Relaxed structures: P-3m1 HfSe2(0001) on P-1 Te3SeO8(001)

8 cells of HfSe2(0001) on 3 of Te3SeO8(001), with [1-540] along [110]; the film is strained by −0.6% and −3.8% in the plane and +1.9% along its normal. The learned potential PET-MAD placed the film on the substrate, for up to three pairs of terminations. DFT then relaxed up to 6 Å on each side of the interface, with the rest of the substrate held and the rest of the film rigid, and the same atoms of each slab alone.

The interface (32 Hf, 96 O, 76 Se and 36 Te atoms), relaxed in r2SCAN+rVV10:
240
Lattice="7.1945 6.4616 0 -7.2652 6.4616 0 0 0 60.48" pbc="T T F"
O -5.467 7.445 7.342
O -0.647 7.445 7.342
O 4.173 7.445 7.342
Se -1.789 2.131 7.612
Se -4.235 8.593 7.612
Se 0.585 8.593 7.612
O -2.673 3.495 8.17
O 2.147 3.495 8.17
O -0.298 9.957 8.17
O -4.908 5.043 8.743
O -0.088 5.043 8.743
O 4.732 5.043 8.743
Te -6.501 6.082 8.7
Te -1.681 6.082 8.7
Te 3.139 6.082 8.7
O -1.019 1.571 9.014
O -3.465 8.032 9.014
O 1.355 8.032 9.014
Te -3.919 3.761 9.99
Te 0.901 3.761 9.99
Te -1.545 10.222 9.99
O -5.982 7.267 10.135
O -1.162 7.267 10.135
O 3.658 7.267 10.135
O -2.637 5.163 10.25
O 2.183 5.163 10.25
O -0.263 11.625 10.25
Te -4.441 7.464 11.344
Te 0.379 7.464 11.344
Te 5.199 7.464 11.344
O -2.482 2.853 11.392
O 2.338 2.853 11.392
O -0.107 9.314 11.392
O -4.779 4.709 11.562
O 0.04 4.709 11.562
O 4.86 4.709 11.562
O -5.572 6.943 12.813
O -0.752 6.943 12.813
O 4.068 6.943 12.813
O -0.581 2.311 12.935
O -3.027 8.773 12.935
O 1.793 8.773 12.935
Te -1.088 4.142 13.015
Te 3.732 4.142 13.015
Te 1.287 10.604 13.015
O -2.908 6.478 14.101
O 1.912 6.478 14.101
O 6.732 6.478 14.101
O -4.37 4.356 14.201
O 0.45 4.356 14.201
O -1.995 10.817 14.201
Te 0.82 1.391 14.37
Te -1.626 7.853 14.37
Te 3.194 7.853 14.37
O -2.06 3.561 15.326
O 2.76 3.561 15.326
O 0.315 10.023 15.326
Te -3.853 5.529 15.626
Te 0.967 5.529 15.626
Te 5.787 5.529 15.626
O -5.448 6.553 15.575
O -0.628 6.553 15.575
O 4.191 6.553 15.575
O -0.425 1.631 16.21
O -2.871 8.092 16.21
O 1.949 8.092 16.21
Se -1.323 3.005 16.761
Se -3.768 9.466 16.761
Se 1.052 9.466 16.761
O -0.074 4.161 17.005
O -2.519 10.622 17.005
O 2.301 10.622 17.005
O -2.829 5.749 18.514
O 1.991 5.749 18.514
O -0.454 12.21 18.514
Se -6.4 6.904 18.758
Se -1.58 6.904 18.758
Se 3.24 6.904 18.758
O -0.032 1.817 19.309
O -2.477 8.279 19.309
O 2.343 8.279 19.309
O -2.274 3.357 19.944
O 2.546 3.357 19.944
Te -3.87 4.381 19.893
Te 0.95 4.381 19.893
O 0.101 9.818 19.944
Te -1.495 10.842 19.893
O -5.663 6.348 20.193
O -0.843 6.348 20.193
O 3.977 6.348 20.193
Te -1.277 2.057 21.15
Te -3.722 8.518 21.15
Te 1.098 8.518 21.15
O -3.353 5.554 21.318
O 1.467 5.554 21.318
O -0.978 12.015 21.318
O 0.006 3.431 21.418
O -2.44 9.893 21.418
O 2.38 9.893 21.418
Te -1.815 5.767 22.504
Te 3.005 5.767 22.504
Te 0.56 12.229 22.504
O 0.124 1.137 22.584
O -2.321 7.598 22.584
O 2.499 7.598 22.584
O -2.15 2.966 22.706
O 2.67 2.966 22.706
O 0.224 9.428 22.706
O -2.937 5.219 23.963
O 1.879 5.22 23.963
O -0.563 11.679 23.962
O -0.398 7.045 24.099
O 4.427 7.048 24.091
O -5.211 7.051 24.093
Te 1.554 2.43 24.165
Te -0.897 8.886 24.159
Te 3.917 8.887 24.158
O -5.102 4.746 25.25
O -0.287 4.741 25.266
O 4.542 4.744 25.251
O -4.161 9.099 25.347
O -1.736 2.634 25.355
O 0.638 9.101 25.352
Te -3.817 6.128 25.521
Te 1.002 6.119 25.534
Te 5.824 6.127 25.522
O 0.588 1.887 26.444
O 2.938 8.346 26.424
O -1.874 8.341 26.506
O 1.982 4.807 26.748
Te -1.244 3.81 26.794
Te 3.602 3.813 26.79
O -2.845 4.821 26.75
Te 1.144 10.277 26.789
O -0.468 11.281 26.751
O -5.124 6.36 27.33
O -0.295 6.362 27.346
O 4.511 6.376 27.321
Se 3.657 7.766 27.849
Se 1.329 1.311 27.856
Se -1.108 7.766 27.904
O -2.261 2.406 28.118
O 2.64 2.382 28.092
O 0.19 8.861 28.119
Se -1.372 3.515 31.016
Se 2.221 3.529 31.032
Se -6.84 6.737 31.046
Se -3.215 6.746 30.996
Se 0.421 6.734 31.002
Se 4.032 6.728 31.047
Se -1.429 9.993 31.003
Se 2.206 9.977 30.986
Hf 0.428 2.43 32.625
Hf -5.011 5.65 32.599
Hf 5.833 5.645 32.646
Hf -1.399 5.657 32.593
Hf 2.214 5.653 32.634
Hf -3.227 8.884 32.591
Hf 0.39 8.882 32.57
Hf 4.01 8.889 32.598
Se -1.383 1.338 34.21
Se 4.024 4.549 34.216
Se -3.2 4.564 34.191
Se 0.401 4.571 34.214
Se -5.02 7.785 34.196
Se -1.408 7.797 34.177
Se 2.196 7.809 34.19
Se 0.391 11.003 34.197
Se -1.393 3.493 37.274
Se 2.222 3.493 37.274
Se -6.833 6.723 37.274
Se -3.218 6.723 37.274
Se 0.397 6.723 37.274
Se 4.012 6.723 37.274
Se -1.428 9.954 37.274
Se 2.187 9.954 37.274
Hf 0.42 2.404 38.866
Hf -5.021 5.635 38.866
Hf -1.406 5.635 38.866
Hf 2.209 5.635 38.866
Hf 5.824 5.635 38.866
Hf -3.231 8.866 38.866
Hf 0.384 8.866 38.866
Hf 3.999 8.866 38.866
Se -1.386 1.312 40.455
Se -3.211 4.543 40.455
Se 0.404 4.543 40.455
Se 4.019 4.543 40.455
Se -5.036 7.773 40.455
Se -1.421 7.774 40.455
Se 2.194 7.773 40.455
Se 0.368 11.004 40.455
Se -1.393 3.493 43.581
Se 2.222 3.493 43.581
Se -6.833 6.723 43.581
Se -3.218 6.723 43.581
Se 0.397 6.723 43.581
Se 4.012 6.723 43.581
Se -1.428 9.954 43.581
Se 2.187 9.954 43.581
Hf 0.42 2.404 45.173
Hf -5.021 5.635 45.173
Hf -1.406 5.635 45.173
Hf 2.209 5.635 45.173
Hf 5.824 5.635 45.173
Hf -3.231 8.866 45.173
Hf 0.384 8.866 45.173
Hf 3.999 8.866 45.173
Se -1.386 1.312 46.762
Se -3.211 4.543 46.762
Se 0.404 4.543 46.762
Se 4.019 4.543 46.762
Se -5.036 7.773 46.762
Se -1.421 7.774 46.762
Se 2.194 7.773 46.762
Se 0.368 11.004 46.762
Se -1.41 3.447 49.944
Se 2.205 3.447 49.944
Se -6.85 6.678 49.944
Se -3.235 6.678 49.944
Se 0.38 6.678 49.944
Se 3.995 6.678 49.944
Se -1.445 9.908 49.944
Se 2.17 9.908 49.944
Hf 0.401 2.35 51.532
Hf -5.039 5.58 51.532
Hf -1.424 5.58 51.532
Hf 2.191 5.58 51.532
Hf 5.806 5.58 51.532
Hf -3.249 8.811 51.532
Hf 0.366 8.811 51.532
Hf 3.981 8.811 51.532
Se -1.402 1.257 53.119
Se -3.227 4.488 53.119
Se 0.388 4.488 53.119
Se 4.003 4.488 53.119
Se -5.052 7.719 53.119
Se -1.437 7.719 53.119
Se 2.178 7.719 53.119
Se 0.352 10.95 53.119

The strained slab of P-3m1 HfSe2(0001) alone (32 Hf and 64 Se atoms), relaxed in r2SCAN+rVV10:
96
Lattice="7.1945 6.4616 0 -7.2652 6.4616 0 0 0 35.84" pbc="T T F"
Se -1.389 3.531 6.862
Se 2.225 3.531 6.862
Se -6.828 6.761 6.861
Se -3.214 6.761 6.86
Se 0.401 6.761 6.862
Se 4.016 6.762 6.863
Se -1.424 9.992 6.861
Se 2.191 9.992 6.862
Hf 0.423 2.428 8.45
Hf -3.229 8.888 8.449
Hf -5.019 5.658 8.45
Hf -1.405 5.659 8.451
Hf 2.21 5.66 8.453
Hf 5.825 5.659 8.452
Hf 0.386 8.89 8.45
Hf 4.003 8.888 8.451
Se -1.383 1.343 10.037
Se -3.207 4.574 10.038
Se 0.406 4.573 10.036
Se 4.021 4.574 10.037
Se -5.032 7.804 10.037
Se -1.419 7.804 10.037
Se 2.197 7.806 10.039
Se 0.371 11.035 10.038
Se -1.394 3.413 13.135
Se 2.221 3.413 13.135
Se -6.834 6.644 13.135
Se -3.219 6.644 13.135
Se 0.396 6.644 13.135
Se 4.011 6.644 13.135
Se -1.429 9.874 13.135
Se 2.186 9.874 13.135
Hf 0.418 2.324 14.726
Hf -5.022 5.555 14.726
Hf -1.407 5.555 14.726
Hf 2.208 5.555 14.726
Hf 5.823 5.555 14.726
Hf -3.232 8.786 14.726
Hf 0.383 8.786 14.726
Hf 3.998 8.786 14.726
Se -3.212 4.463 16.316
Se 0.403 4.463 16.316
Se 4.018 4.463 16.316
Se -5.038 7.694 16.316
Se -1.423 7.694 16.316
Se 2.192 7.694 16.316
Se 5.807 7.694 16.316
Se 0.367 10.924 16.316
Se -1.394 3.413 19.442
Se 2.221 3.413 19.442
Se -6.834 6.644 19.442
Se -3.219 6.644 19.442
Se 0.396 6.644 19.442
Se 4.011 6.644 19.442
Se -1.429 9.874 19.442
Se 2.186 9.874 19.442
Hf 0.418 2.324 21.033
Hf -5.022 5.555 21.033
Hf -1.407 5.555 21.033
Hf 2.208 5.555 21.033
Hf 5.823 5.555 21.033
Hf -3.232 8.786 21.033
Hf 0.383 8.786 21.033
Hf 3.998 8.786 21.033
Se -3.212 4.463 22.623
Se 0.403 4.463 22.623
Se 4.018 4.463 22.623
Se -5.038 7.694 22.623
Se -1.423 7.694 22.623
Se 2.192 7.694 22.623
Se 5.807 7.694 22.623
Se 0.367 10.924 22.623
Se -1.411 3.367 25.805
Se 2.204 3.367 25.805
Se -6.851 6.598 25.805
Se -3.236 6.598 25.805
Se 0.379 6.598 25.805
Se 3.994 6.598 25.805
Se -1.446 9.829 25.805
Se 2.169 9.829 25.805
Hf 0.4 2.27 27.392
Hf -5.04 5.501 27.392
Hf -1.425 5.501 27.392
Hf 2.19 5.501 27.392
Hf 5.804 5.501 27.392
Hf -3.251 8.731 27.392
Hf 0.364 8.731 27.392
Hf 3.979 8.731 27.392
Se -3.228 4.408 28.98
Se 0.387 4.408 28.98
Se 4.002 4.408 28.98
Se -5.053 7.639 28.98
Se -1.438 7.639 28.98
Se 2.176 7.639 28.98
Se 5.791 7.639 28.98
Se 0.351 10.87 28.98
